Relaxed structures from a DFT study of interstitial Au at the extrinsic stacking fault on (111) in Si (Fd-3m)

They can include metastable forms, forms that only their symmetry keeps from distorting, and reference structures, such as a clean host or a free molecule. Many lattices were held, and may come from another functional. Learned potentials proposed many of the starting structures, and made any amorphous part.

A periodic cell with the fault and a point defect at one site (1 Au and 240 Si atoms, charge +1), relaxed in r2SCAN:
241
Lattice="11.54 -6.6626 0 0 13.3252 0 0 0 31.4439" pbc="T T T"
Si 5.77 -3.333 2.334
Si 9.617 -3.333 2.334
Si 3.847 -0.001 2.333
Si 7.694 -0.002 2.334
Si 1.925 3.33 2.333
Si 5.77 3.33 2.334
Si 9.617 3.329 2.334
Si 0.001 6.661 2.333
Si 3.847 6.66 2.333
Si 7.693 6.661 2.333
Si 1.924 9.992 2.334
Si 0 13.324 2.334
Si 1.924 -1.111 3.115
Si 5.77 -1.111 3.115
Si 9.618 -1.112 3.115
Si 0.002 2.22 3.113
Si 3.847 2.22 3.117
Si 7.693 2.22 3.113
Si 1.924 5.55 3.116
Si 5.77 5.55 3.117
Si 9.616 5.55 3.115
Si 0.001 8.881 3.115
Si 3.847 8.881 3.113
Si 7.693 8.881 3.115
Si 1.925 -1.111 5.468
Si 5.77 -1.111 5.468
Si 9.619 -1.112 5.468
Si 0.002 2.22 5.466
Si 3.847 2.22 5.471
Si 7.692 2.22 5.466
Si 1.924 5.55 5.471
Si 5.77 5.55 5.471
Si 9.615 5.55 5.468
Si 0.001 8.88 5.468
Si 3.847 8.879 5.466
Si 7.693 8.88 5.468
Si 9.62 -5.552 6.245
Si 7.694 -2.222 6.244
Si 9.615 1.11 6.245
Si 0.001 11.103 6.244
Si 3.847 11.099 6.245
Si 1.924 1.11 6.252
Si 5.771 1.11 6.252
Si 0.002 4.439 6.252
Si 3.847 4.44 6.256
Si 7.692 4.439 6.252
Si 1.925 7.771 6.252
Si 5.769 7.771 6.252
Si 9.624 -5.55 8.597
Si 7.694 -2.223 8.595
Si 1.924 1.11 8.607
Si 5.771 1.11 8.607
Si 9.611 1.112 8.597
Si 0.002 4.439 8.607
Si 3.847 4.44 8.612
Si 7.693 4.439 8.607
Si 1.925 7.771 8.607
Si 5.769 7.771 8.607
Si 0.001 11.103 8.595
Si 3.847 11.095 8.597
Si 5.775 -3.332 9.382
Si 9.614 -3.33 9.382
Si 3.847 -0.011 9.372
Si 7.693 -0.006 9.382
Si 11.533 0.003 9.372
Si 1.926 3.331 9.399
Si 5.769 3.33 9.398
Si 9.621 3.332 9.382
Si 3.847 6.659 9.398
Si 7.702 6.665 9.372
Si 1.92 9.993 9.382
Si 0.002 13.32 9.382
Si 5.78 -3.33 11.734
Si 9.609 -3.327 11.734
Si 3.847 -0.028 11.719
Si 7.693 -0.012 11.734
Si 11.518 0.011 11.719
Si 9.625 3.335 11.734
Si 7.717 6.674 11.719
Si 1.915 9.996 11.734
Si 0.002 13.313 11.734
Si 1.925 3.33 11.757
Si 5.77 3.33 11.756
Si 3.847 6.66 11.757
Si 7.696 -4.443 12.534
Si 11.53 -4.45 12.498
Si 5.77 -1.114 12.534
Si 9.616 -1.111 12.534
Si 3.848 2.181 12.514
Si 7.705 2.213 12.498
Si 11.539 2.22 12.534
Si 1.891 5.569 12.514
Si 5.803 5.569 12.513
Si 9.619 5.552 12.534
Si 3.847 8.894 12.498
Si 1.925 12.211 12.534
Si 11.461 -4.49 14.857
Si 7.696 -4.428 14.91
Si 5.783 -1.121 14.91
Si 9.601 -1.119 14.91
Si 3.85 2.026 14.877
Si 7.777 2.173 14.857
Si 9.633 5.544 14.91
Si 1.759 5.649 14.877
Si 5.936 5.646 14.876
Si 0 8.896 14.91
Si 3.849 8.976 14.857
Si 1.91 12.202 14.911
Au 3.846 4.438 15.193
Si 5.783 -3.327 15.713
Si 9.607 -3.327 15.713
Si 7.693 -0.014 15.713
Si 1.773 3.242 15.74
Si 5.922 3.241 15.739
Si 9.63 3.337 15.713
Si 3.846 6.835 15.739
Si 1.913 9.996 15.713
Si 0.001 13.311 15.713
Si 3.846 -0.109 15.77
Si 11.447 0.05 15.769
Si 7.785 6.713 15.769
Si 5.771 -3.328 18.066
Si 9.615 -3.335 18.066
Si 3.848 -0.01 18.107
Si 7.699 -0.003 18.066
Si 11.535 0.003 18.106
Si 1.9 3.315 18.085
Si 5.797 3.315 18.084
Si 9.622 3.327 18.066
Si 3.848 6.69 18.084
Si 7.702 6.665 18.106
Si 11.538 6.659 18.067
Si 1.925 9.997 18.067
Si 3.848 4.44 18.819
Si 9.627 -5.548 18.872
Si 7.695 -2.222 18.856
Si 11.528 -2.224 18.872
Si 1.916 1.098 18.872
Si 5.78 1.098 18.872
Si 9.609 1.114 18.872
Si 7.708 4.439 18.872
Si 1.92 7.784 18.872
Si 5.777 7.784 18.872
Si 0.001 11.103 18.856
Si 3.848 11.093 18.872
Si 9.623 -5.551 21.242
Si 7.695 -2.222 21.231
Si 11.537 -2.221 21.242
Si 1.923 1.105 21.242
Si 5.773 1.105 21.242
Si 9.613 1.112 21.242
Si 3.848 4.441 21.207
Si 7.699 4.441 21.242
Si 1.922 7.775 21.242
Si 5.774 7.775 21.242
Si 0.001 11.103 21.231
Si 3.848 11.098 21.242
Si 5.775 -3.331 22.026
Si 9.615 -3.331 22.026
Si 3.848 -0.004 22.024
Si 7.695 -0.004 22.026
Si 11.539 0.001 22.024
Si 1.928 3.332 22.013
Si 5.769 3.332 22.013
Si 9.621 3.332 22.026
Si 3.848 6.659 22.013
Si 7.698 6.663 22.024
Si 1.922 9.995 22.026
Si 0.001 13.321 22.026
Si 5.772 -3.332 24.376
Si 9.617 -3.332 24.377
Si 3.848 -0.002 24.376
Si 7.694 -0.003 24.377
Si 1.927 3.332 24.367
Si 5.768 3.332 24.367
Si 9.619 3.331 24.377
Si 0 6.662 24.375
Si 3.848 6.658 24.367
Si 7.695 6.662 24.375
Si 1.923 9.993 24.377
Si 0.001 13.323 24.377
Si 7.695 -4.443 25.157
Si 1.925 -1.112 25.157
Si 5.771 -1.112 25.157
Si 9.618 -1.111 25.157
Si 0.003 2.221 25.15
Si 3.848 2.22 25.152
Si 7.693 2.221 25.15
Si 1.925 5.551 25.152
Si 5.771 5.551 25.152
Si 9.618 5.551 25.157
Si 0.001 8.882 25.157
Si 3.848 8.88 25.15
Si 7.694 -4.443 27.51
Si 1.924 -1.112 27.51
Si 5.771 -1.112 27.51
Si 9.618 -1.112 27.51
Si 0.002 2.22 27.505
Si 3.847 2.22 27.506
Si 7.693 2.22 27.505
Si 1.924 5.551 27.506
Si 5.771 5.551 27.506
Si 9.617 5.551 27.51
Si 0.001 8.882 27.51
Si 3.848 8.881 27.505
Si 9.619 -5.553 28.289
Si 7.694 -2.222 28.29
Si 1.924 1.11 28.289
Si 5.771 1.11 28.289
Si 9.616 1.11 28.289
Si 0.002 4.44 28.289
Si 3.848 4.44 28.287
Si 7.694 4.44 28.289
Si 1.925 7.771 28.289
Si 5.771 7.771 28.289
Si 0.001 11.103 28.29
Si 3.848 11.102 28.289
Si 9.618 -5.553 30.642
Si 7.694 -2.222 30.643
Si 1.924 1.109 30.642
Si 5.771 1.109 30.642
Si 9.617 1.109 30.642
Si 0.001 4.44 30.642
Si 3.847 4.44 30.641
Si 7.694 4.44 30.642
Si 1.924 7.771 30.642
Si 5.77 7.771 30.642
Si 0.001 11.103 30.643
Si 3.847 11.102 30.642
Si 5.771 -3.333 31.425
Si 9.618 -3.333 31.425
Si 0.001 -0.001 31.425
Si 3.847 -0.001 31.423
Si 7.694 -0.001 31.425
Si 1.925 3.33 31.424
Si 5.77 3.33 31.424
Si 9.617 3.33 31.424
Si 0.001 6.661 31.423
Si 3.847 6.66 31.424
Si 7.694 6.661 31.423
Si 1.924 9.992 31.424

A periodic cell with the fault and a point defect at one site (1 Au and 240 Si atoms, charge +1), relaxed in r2SCAN:
241
Lattice="11.54 -6.6626 0 0 13.3252 0 0 0 31.4439" pbc="T T T"
Au 0.949 11.654 1.167
Si 5.822 -3.305 2.33
Si 9.619 -3.312 2.34
Si 7.709 0.02 2.339
Si 11.537 -0.018 2.348
Si 5.795 3.334 2.34
Si 1.972 3.363 2.33
Si 9.655 3.354 2.328
Si 3.865 6.655 2.34
Si 7.675 6.669 2.349
Si 11.463 -6.517 2.439
Si 3.877 0.017 2.365
Si 2.012 9.855 2.44
Si 7.717 -4.439 3.138
Si 5.799 -1.093 3.14
Si 9.611 -1.103 3.14
Si 3.875 2.237 3.14
Si 7.725 2.239 3.126
Si 5.773 5.543 3.14
Si 1.937 5.571 3.138
Si 0.036 2.342 3.163
Si 9.592 5.574 3.157
Si 0.007 8.852 3.156
Si 3.969 8.855 3.163
Si 2.005 -1.064 3.294
Si 7.696 -4.439 5.494
Si 5.775 -1.104 5.495
Si 9.613 -1.11 5.496
Si 0.006 2.24 5.513
Si 3.854 2.223 5.495
Si 7.703 2.227 5.486
Si 11.537 2.207 5.508
Si 5.768 5.549 5.496
Si 1.927 5.554 5.494
Si 9.602 5.557 5.509
Si 3.866 8.88 5.513
Si 1.905 12.205 5.608
Si 9.62 -5.544 6.28
Si 3.864 -2.225 6.299
Si 7.693 -2.221 6.283
Si 1.928 1.128 6.3
Si 5.779 1.116 6.275
Si 9.612 1.106 6.288
Si 3.846 4.442 6.283
Si 7.686 4.44 6.288
Si 11.508 4.424 6.302
Si 0.001 4.458 6.292
Si 1.932 7.772 6.28
Si 5.784 7.766 6.292
Si 9.621 -5.547 8.635
Si 7.695 -2.219 8.637
Si 5.776 1.115 8.631
Si 9.616 1.111 8.641
Si 3.848 4.444 8.637
Si 7.693 4.443 8.641
Si 0.002 4.451 8.644
Si 1.929 7.776 8.635
Si 5.778 7.772 8.643
Si 3.856 -2.221 8.65
Si 1.928 1.12 8.65
Si 11.534 4.439 8.652
Si 5.778 -3.333 9.425
Si 9.619 -3.327 9.418
Si 0.002 0.004 9.419
Si 3.854 0.005 9.418
Si 7.694 0.001 9.419
Si 1.925 3.341 9.426
Si 5.77 3.333 9.42
Si 9.611 3.329 9.427
Si 0.004 6.67 9.421
Si 3.851 6.664 9.419
Si 7.701 6.664 9.421
Si 1.927 9.995 9.419
Si 5.773 -3.331 11.774
Si 9.618 -3.329 11.77
Si 0.001 0.003 11.77
Si 3.85 0.003 11.77
Si 7.693 0.002 11.77
Si 1.924 3.336 11.775
Si 5.77 3.333 11.771
Si 9.614 3.332 11.776
Si 0.002 6.667 11.771
Si 3.848 6.664 11.77
Si 7.697 6.664 11.771
Si 1.924 9.996 11.77
Si 7.696 -4.44 12.556
Si 1.925 -1.108 12.552
Si 5.771 -1.109 12.555
Si 9.618 -1.107 12.553
Si 0 2.224 12.555
Si 3.847 2.224 12.555
Si 7.692 2.222 12.557
Si 1.925 5.557 12.556
Si 5.772 5.554 12.553
Si 9.618 5.554 12.556
Si 0.001 8.887 12.556
Si 3.848 8.885 12.554
Si 7.694 -4.44 14.927
Si 1.924 -1.109 14.924
Si 5.77 -1.109 14.926
Si 9.617 -1.108 14.925
Si -0.001 2.222 14.926
Si 3.846 2.222 14.926
Si 7.692 2.222 14.928
Si 1.923 5.555 14.927
Si 5.77 5.554 14.925
Si 9.617 5.554 14.927
Si 0 8.886 14.927
Si 3.846 8.885 14.926
Si 5.77 -3.33 15.709
Si 9.616 -3.329 15.709
Si 0 0.001 15.709
Si 3.846 0.001 15.709
Si 7.693 0.001 15.709
Si 1.923 3.333 15.709
Si 5.769 3.333 15.709
Si 9.616 3.333 15.709
Si -0.001 6.664 15.709
Si 3.847 6.664 15.709
Si 7.693 6.664 15.71
Si 1.923 9.996 15.709
Si 5.769 -3.33 18.057
Si 9.616 -3.33 18.058
Si 0 0 18.058
Si 3.846 0.001 18.058
Si 7.693 0 18.058
Si 1.923 3.332 18.058
Si 5.769 3.333 18.058
Si 9.616 3.332 18.058
Si -0.001 6.663 18.058
Si 3.846 6.663 18.058
Si 7.693 6.664 18.058
Si 1.922 9.995 18.058
Si 9.616 -5.551 18.841
Si 3.845 -2.22 18.84
Si 7.692 -2.221 18.842
Si 11.539 -2.221 18.84
Si 1.922 1.111 18.84
Si 5.77 1.112 18.839
Si 9.616 1.111 18.84
Si 3.845 4.442 18.842
Si 7.692 4.442 18.841
Si 11.538 4.442 18.843
Si 1.923 7.774 18.841
Si 5.768 7.774 18.84
Si 9.615 -5.552 21.212
Si 3.844 -2.221 21.211
Si 7.691 -2.221 21.213
Si 11.538 -2.223 21.21
Si 1.922 1.109 21.211
Si 5.771 1.112 21.21
Si 9.615 1.109 21.211
Si 3.844 4.441 21.214
Si 7.691 4.442 21.211
Si 11.537 4.441 21.215
Si 1.922 7.772 21.212
Si 5.766 7.774 21.21
Si 11.538 -6.663 21.997
Si 9.614 -3.332 21.997
Si 3.848 0.002 21.991
Si 7.692 0 21.997
Si 11.538 -0.003 21.992
Si 1.921 3.329 21.996
Si 5.769 3.332 21.996
Si 9.613 3.33 21.998
Si 3.845 6.662 21.997
Si 7.689 6.664 21.992
Si 1.922 9.993 21.997
Si 5.766 9.994 21.996
Si 9.612 -3.332 24.349
Si 3.851 0.003 24.34
Si 7.692 -0.001 24.348
Si 11.537 -0.008 24.342
Si 1.919 3.325 24.347
Si 5.768 3.332 24.347
Si 9.608 3.327 24.349
Si 3.843 6.659 24.349
Si 7.684 6.665 24.341
Si 11.536 6.662 24.349
Si 1.92 9.991 24.349
Si 5.762 9.994 24.347
Si 11.534 -4.443 25.133
Si 1.929 -1.107 25.116
Si 5.77 -1.11 25.127
Si 9.614 -1.112 25.13
Si 3.846 2.221 25.127
Si 7.686 2.217 25.136
Si 11.535 2.212 25.117
Si 1.92 5.545 25.124
Si 5.767 5.552 25.13
Si 9.606 5.553 25.118
Si 3.841 8.879 25.132
Si 7.685 8.885 25.124
Si 7.679 -4.435 27.476
Si 11.531 -4.441 27.488
Si 1.955 -1.092 27.466
Si 5.776 -1.109 27.48
Si 9.617 -1.11 27.484
Si 3.851 2.225 27.479
Si 7.683 2.215 27.492
Si 11.535 2.203 27.468
Si 1.922 5.536 27.476
Si 5.77 5.552 27.484
Si 9.599 5.557 27.468
Si 3.843 8.875 27.488
Si 0.017 11.115 28.159
Si 3.86 -2.226 28.26
Si 7.695 -2.218 28.271
Si 11.536 -2.222 28.273
Si 1.926 1.124 28.26
Si 5.759 1.104 28.281
Si 9.608 1.109 28.272
Si 3.85 4.441 28.271
Si 7.688 4.435 28.272
Si 1.917 7.754 28.255
Si 5.767 7.77 28.273
Si 9.597 7.777 28.255
Si 11.457 4.394 30.473
Si 7.689 -2.213 30.627
Si 11.525 -2.24 30.629
Si 1.916 1.141 30.611
Si 5.737 1.092 30.641
Si 9.586 1.093 30.626
Si 3.851 4.434 30.627
Si 7.663 4.424 30.627
Si 1.886 7.654 30.606
Si 5.746 7.769 30.629
Si 9.494 7.801 30.606
Si 3.869 11.083 30.612
Si 11.452 -6.525 31.329
Si 1.997 9.85 31.33
Si 5.786 -3.338 31.419
Si 9.598 -3.324 31.427
Si 3.807 -0.023 31.439
Si 7.667 -0.004 31.428
Si 11.49 -0.032 31.437
Si 1.925 3.349 31.419
Si 5.753 3.311 31.428
Si 9.584 3.313 31.402
Si 3.843 6.643 31.427
Si 7.641 6.636 31.437

A periodic cell with the fault and a point defect at one site (1 Au and 240 Si atoms, charge +1), relaxed in r2SCAN:
241
Lattice="11.54 -6.6626 0 0 13.3252 0 0 0 31.4439" pbc="T T T"
Si 9.526 -3.272 2.291
Si 3.891 -0.016 2.296
Si 7.69 0.011 2.326
Si 11.539 -0.004 2.326
Si 9.629 3.331 2.326
Si 1.926 3.376 2.292
Si 5.869 3.393 2.29
Si 11.5 6.645 2.298
Si 3.851 6.659 2.326
Si 7.7 6.674 2.325
Si 1.925 9.908 2.298
Si 5.762 9.994 2.326
Si 11.422 -4.38 3.07
Si 5.789 -1.12 3.131
Si 9.61 -1.084 3.128
Si 7.719 2.221 3.128
Si 11.532 2.208 3.128
Si 3.973 2.287 3.066
Si 9.601 5.543 3.131
Si 1.925 5.57 3.131
Si 5.782 5.58 3.128
Si 3.859 8.87 3.128
Si 7.673 8.884 3.127
Si 1.924 12.11 3.084
Au 1.934 1.164 3.937
Si 11.496 -4.423 5.516
Si 5.777 -1.117 5.483
Si 9.613 -1.108 5.484
Si 3.894 2.242 5.515
Si 7.701 2.222 5.484
Si 9.612 5.546 5.483
Si 1.924 5.557 5.483
Si 5.776 5.555 5.484
Si 0 8.875 5.483
Si 3.848 8.876 5.483
Si 7.688 8.885 5.483
Si 1.924 12.169 5.519
Si 3.867 -2.234 6.28
Si 7.698 -2.224 6.276
Si 5.794 1.094 6.28
Si 9.618 1.109 6.275
Si 7.691 4.439 6.276
Si 11.521 4.428 6.281
Si 0.002 4.462 6.278
Si 3.847 4.463 6.278
Si 1.924 7.775 6.276
Si 5.771 7.772 6.275
Si 9.595 7.757 6.281
Si 1.923 1.102 6.422
Si 7.693 -2.221 8.631
Si 11.536 -2.217 8.634
Si 5.777 1.111 8.635
Si 9.618 1.11 8.631
Si 3.852 4.446 8.634
Si 7.695 4.442 8.631
Si 1.924 7.771 8.63
Si 5.771 7.773 8.63
Si 9.611 7.773 8.636
Si -0.001 11.098 8.635
Si 3.849 11.098 8.635
Si 1.925 1.112 8.751
Si 5.774 -3.334 9.418
Si 9.615 -3.331 9.416
Si 3.869 -0.013 9.436
Si 7.698 -0.002 9.419
Si 5.773 3.332 9.416
Si 9.615 3.329 9.419
Si 1.924 3.357 9.436
Si 0.001 6.666 9.418
Si 3.849 6.666 9.418
Si 7.691 6.661 9.419
Si 11.52 6.65 9.436
Si 1.925 9.99 9.416
Si 5.772 -3.333 11.771
Si 9.616 -3.332 11.769
Si 3.853 -0.005 11.785
Si 7.695 -0.002 11.771
Si 1.924 3.338 11.785
Si 5.771 3.331 11.769
Si 9.616 3.329 11.771
Si 0 6.663 11.77
Si 3.847 6.663 11.77
Si 7.692 6.661 11.771
Si 11.534 6.658 11.785
Si 1.924 9.992 11.769
Si 7.694 -4.444 12.556
Si 11.539 -4.441 12.558
Si 5.777 -1.115 12.563
Si 9.618 -1.111 12.556
Si 3.849 2.221 12.558
Si 7.693 2.219 12.556
Si 9.611 5.548 12.563
Si 1.924 5.559 12.563
Si 5.769 5.551 12.556
Si 0 8.883 12.556
Si 3.848 8.883 12.556
Si 1.924 12.211 12.558
Si 7.694 -4.443 14.928
Si 5.773 -1.113 14.933
Si 9.618 -1.112 14.929
Si 0 2.22 14.93
Si 3.848 2.22 14.93
Si 7.693 2.219 14.929
Si 9.615 5.55 14.933
Si 1.924 5.554 14.934
Si 5.77 5.551 14.929
Si 0 8.883 14.929
Si 3.847 8.883 14.928
Si 1.924 12.213 14.93
Si 9.616 -3.332 15.714
Si 3.847 -0.002 15.713
Si 7.695 -0.001 15.715
Si 1.923 3.331 15.713
Si 5.77 3.33 15.714
Si 9.616 3.329 15.715
Si -0.001 6.663 15.715
Si 3.848 6.663 15.715
Si 7.692 6.662 15.715
Si 1.923 9.992 15.713
Si 5.771 9.991 15.714
Si 0 13.324 15.713
Si 9.617 -3.332 18.063
Si 0.001 -0.001 18.063
Si 3.847 -0.001 18.063
Si 7.694 -0.001 18.064
Si 1.924 3.33 18.063
Si 5.771 3.33 18.063
Si 9.617 3.33 18.064
Si 0 6.662 18.064
Si 3.847 6.662 18.064
Si 7.693 6.662 18.064
Si 1.924 9.993 18.063
Si 5.771 9.992 18.064
Si 9.617 -5.553 18.847
Si 3.847 -2.222 18.846
Si 7.694 -2.222 18.847
Si 1.924 1.109 18.846
Si 5.77 1.109 18.847
Si 9.617 1.109 18.849
Si 0 4.441 18.847
Si 3.847 4.441 18.847
Si 7.694 4.441 18.847
Si 1.923 7.772 18.847
Si 5.77 7.772 18.848
Si 0 11.103 18.847
Si 9.617 -5.553 21.219
Si 3.847 -2.222 21.218
Si 7.694 -2.222 21.219
Si 1.924 1.11 21.217
Si 5.77 1.11 21.219
Si 9.617 1.11 21.22
Si 0 4.441 21.219
Si 3.847 4.441 21.219
Si 7.694 4.441 21.219
Si 1.923 7.772 21.219
Si 5.77 7.772 21.22
Si 0.001 11.104 21.219
Si 5.77 -3.332 22.003
Si 9.617 -3.332 22.004
Si 0.001 0 22.002
Si 3.847 -0.001 22.003
Si 7.694 -0.001 22.003
Si 1.924 3.33 22.003
Si 5.771 3.331 22.004
Si 9.617 3.331 22.004
Si 0 6.662 22.004
Si 3.847 6.662 22.004
Si 7.694 6.662 22.003
Si 1.924 9.993 22.004
Si 5.77 -3.332 24.355
Si 9.617 -3.332 24.356
Si 0.002 0 24.354
Si 3.846 0 24.354
Si 7.693 0 24.355
Si 1.924 3.33 24.355
Si 5.771 3.331 24.356
Si 9.618 3.331 24.355
Si 0 6.662 24.355
Si 3.847 6.662 24.355
Si 7.694 6.662 24.355
Si 1.924 9.993 24.355
Si 7.693 -4.442 25.135
Si 1.924 -1.111 25.135
Si 5.769 -1.11 25.133
Si 9.617 -1.11 25.136
Si 0.001 2.221 25.136
Si 3.848 2.221 25.136
Si 7.695 2.221 25.136
Si 1.924 5.551 25.134
Si 5.771 5.553 25.136
Si 9.619 5.553 25.133
Si 0 8.882 25.136
Si 3.847 8.882 25.136
Si 7.692 -4.441 27.489
Si 1.924 -1.112 27.489
Si 5.768 -1.108 27.486
Si 9.616 -1.109 27.489
Si 0 2.222 27.489
Si 3.849 2.222 27.49
Si 7.697 2.222 27.489
Si 1.924 5.55 27.487
Si 5.773 5.554 27.489
Si 9.621 5.554 27.486
Si 0.001 8.881 27.489
Si 3.848 8.881 27.489
Si 9.616 -5.551 28.269
Si 3.848 -2.223 28.269
Si 7.69 -2.218 28.266
Si 1.924 1.11 28.267
Si 5.773 1.112 28.269
Si 9.618 1.111 28.274
Si -0.001 4.443 28.269
Si 3.85 4.444 28.269
Si 7.699 4.445 28.265
Si 1.924 7.77 28.268
Si 5.771 7.773 28.274
Si 0.001 11.103 28.269
Si 9.613 -5.551 30.622
Si 7.684 -2.214 30.618
Si 11.538 -2.215 30.622
Si 1.924 1.109 30.62
Si 5.777 1.112 30.623
Si 9.618 1.111 30.629
Si 3.851 4.448 30.623
Si 7.706 4.449 30.617
Si 1.925 7.764 30.621
Si 5.771 7.774 30.629
Si -0.001 11.1 30.622
Si 3.851 11.1 30.622
Si 5.771 -3.332 31.415
Si 9.608 -3.324 31.389
Si 0 0 31.392
Si 3.849 0 31.391
Si 7.695 0.002 31.415
Si 1.925 3.331 31.388
Si 5.783 3.339 31.387
Si 9.619 3.33 31.414
Si 0.001 6.664 31.415
Si 3.849 6.664 31.415
Si 7.694 6.665 31.414
Si 1.925 9.986 31.393
